Relaxed crystal structures

Hg3MoTe2 (P-6m2), relaxed in r2SCAN:
{"group": "P-6m2", "cell": {"a": 3.543, "c": 15.606}, "sites": [["Mo", "1a", 0, 0, 0], ["Te", "2h", "1/3", "2/3", 0.1152], ["Hg", "2g", 0, 0, 0.3283], ["Hg", "1f", "2/3", "1/3", 0.5]]}

Pd4Hg2SbTe2 (P63/mmc), relaxed in r2SCAN:
{"group": "P6_3/mmc", "cell": {"a": 4.14, "c": 25.982}, "sites": [["Sb", "2d", "2/3", "1/3", 0.25], ["Pd", "4f", "1/3", "2/3", 0.1966], ["Te", "4e", 0, 0, 0.1386], ["Pd", "4f", "1/3", "2/3", 0.0875], ["Hg", "4f", "2/3", "1/3", 0.031]]}

Pd2Hg2PbTe (Cmcm), relaxed in r2SCAN:
{"group": "Cmcm", "cell": {"a": 4.58, "b": 26.376, "c": 4.645}, "sites": [["Pb", "4c", 0, 0.3177, 0.25], ["Te", "4c", 0, 0.1682, 0.25], ["Pd", "4c", 0, 0.8879, 0.25], ["Pd", "4c", 0, 0.6079, 0.25], ["Hg", "4c", 0, 0.455, 0.25], ["Hg", "4c", 0, 0.0386, 0.25]]}

SrPtHg3Te (Cmcm), relaxed in r2SCAN:
{"group": "Cmcm", "cell": {"a": 4.758, "b": 59.065, "c": 4.688}, "sites": [["Sr", "4c", 0, 0.278, 0.25], ["Te", "4c", 0, 0.2212, 0.25], ["Te", "4c", 0, 0.3346, 0.25], ["Sr", "4c", 0, 0.1641, 0.25], ["Hg", "4c", 0, 0.8808, 0.25], ["Hg", "4c", 0, 0.619, 0.25], ["Pt", "4c", 0, 0.0943, 0.25], ["Hg", "4c", 0, 0.9318, 0.25], ["Hg", "4c", 0, 0.5681, 0.25], ["Pt", "4c", 0, 0.0436, 0.25], ["Hg", "4c", 0, 0.9829, 0.25], ["Hg", "4c", 0, 0.5173, 0.25]]}

PrHg3Te (Cmcm), relaxed in r2SCAN:
{"group": "Cmcm", "cell": {"a": 4.453, "b": 56.757, "c": 4.454}, "sites": [["Pr", "4c", 0, 0.2739, 0.25], ["Te", "4c", 0, 0.2166, 0.25], ["Te", "4c", 0, 0.3317, 0.25], ["Pr", "4c", 0, 0.1538, 0.25], ["Hg", "4c", 0, 0.8897, 0.25], ["Hg", "4c", 0, 0.6105, 0.25], ["Hg", "4c", 0, 0.4324, 0.25], ["Hg", "4c", 0, 0.0657, 0.25], ["Hg", "4c", 0, 0.9769, 0.25], ["Hg", "4c", 0, 0.5215, 0.25]]}

Y2Pd3Hg5Te2 (Amm2), relaxed in r2SCAN:
{"group": "Amm2", "cell": {"a": 4.272, "b": 4.272, "c": 59.965}, "sites": [["Hg", "2b", 0.5, 0, 0], ["Hg", "2a", 0, 0, 0.5], ["Pd", "2a", 0, 0, 0.0325], ["Pd", "2b", 0.5, 0, 0.5313], ["Hg", "2b", 0.5, 0, 0.0649], ["Hg", "2a", 0, 0, 0.5649], ["Y", "2a", 0, 0, 0.1045], ["Te", "2b", 0.5, 0, 0.6213], ["Te", "2a", 0, 0, 0.1675], ["Y", "2b", 0.5, 0, 0.6738], ["Y", "2a", 0, 0, 0.2195], ["Te", "2b", 0.5, 0, 0.7257], ["Te", "2a", 0, 0, 0.272], ["Y", "2b", 0.5, 0, 0.789], ["Hg", "2b", 0.5, 0, 0.3287], ["Hg", "2a", 0, 0, 0.8287], ["Pd", "2a", 0, 0, 0.3622], ["Pd", "2b", 0.5, 0, 0.8612], ["Hg", "2b", 0.5, 0, 0.3933], ["Hg", "2a", 0, 0, 0.8933], ["Pd", "2a", 0, 0, 0.4252], ["Pd", "2b", 0.5, 0, 0.9252], ["Hg", "2b", 0.5, 0, 0.4573], ["Hg", "2a", 0, 0, 0.9573]]}

YPdHgTe (Cmcm), no spin, relaxed in r2SCAN:
{"group": "Cmcm", "cell": {"a": 4.358, "b": 78.825, "c": 4.341}, "sites": [["Y", "4c", 0, 0.2699, 0.25], ["Te", "4c", 0, 0.2309, 0.25], ["Te", "4c", 0, 0.3095, 0.25], ["Y", "4c", 0, 0.1923, 0.25], ["Y", "4c", 0, 0.3498, 0.25], ["Te", "4c", 0, 0.1532, 0.25], ["Te", "4c", 0, 0.3888, 0.25], ["Y", "4c", 0, 0.1145, 0.25], ["Pd", "4c", 0, 0.9126, 0.25], ["Pd", "4c", 0, 0.5875, 0.25], ["Hg", "4c", 0, 0.4371, 0.25], ["Hg", "4c", 0, 0.0634, 0.25], ["Pd", "4c", 0, 0.9606, 0.25], ["Pd", "4c", 0, 0.5397, 0.25], ["Hg", "4c", 0, 0.4843, 0.25], ["Hg", "4c", 0, 0.0159, 0.25]]}

YTe (Fm-3m), no spin, relaxed in r2SCAN:
{"group": "Fm-3m", "cell": {"a": 6.165}, "sites": [["Y", "4a", 0, 0, 0], ["Te", "4b", 0.5, 0.5, 0.5]]}

Mg2Pd5Hg5Te2 (Cmcm), relaxed in r2SCAN:
{"group": "Cmcm", "cell": {"a": 4.301, "b": 121.493, "c": 4.297}, "sites": [["Mg", "4c", 0, 0.262, 0.25], ["Te", "4c", 0, 0.2378, 0.25], ["Te", "4c", 0, 0.2863, 0.25], ["Mg", "4c", 0, 0.2137, 0.25], ["Mg", "4c", 0, 0.3101, 0.25], ["Te", "4c", 0, 0.1892, 0.25], ["Te", "4c", 0, 0.3342, 0.25], ["Mg", "4c", 0, 0.1651, 0.25], ["Pd", "4c", 0, 0.8489, 0.25], ["Pd", "4c", 0, 0.651, 0.25], ["Hg", "4c", 0, 0.365, 0.25], ["Hg", "4c", 0, 0.135, 0.25], ["Pd", "4c", 0, 0.8806, 0.25], ["Pd", "4c", 0, 0.6194, 0.25], ["Hg", "4c", 0, 0.3961, 0.25], ["Hg", "4c", 0, 0.1038, 0.25], ["Pd", "4c", 0, 0.9117, 0.25], ["Pd", "4c", 0, 0.5883, 0.25], ["Hg", "4c", 0, 0.4272, 0.25], ["Hg", "4c", 0, 0.0727, 0.25], ["Pd", "4c", 0, 0.9428, 0.25], ["Pd", "4c", 0, 0.5572, 0.25], ["Hg", "4c", 0, 0.4583, 0.25], ["Hg", "4c", 0, 0.0417, 0.25], ["Pd", "4c", 0, 0.9739, 0.25], ["Pd", "4c", 0, 0.5262, 0.25], ["Hg", "4c", 0, 0.4896, 0.25], ["Hg", "4c", 0, 0.0104, 0.25]]}
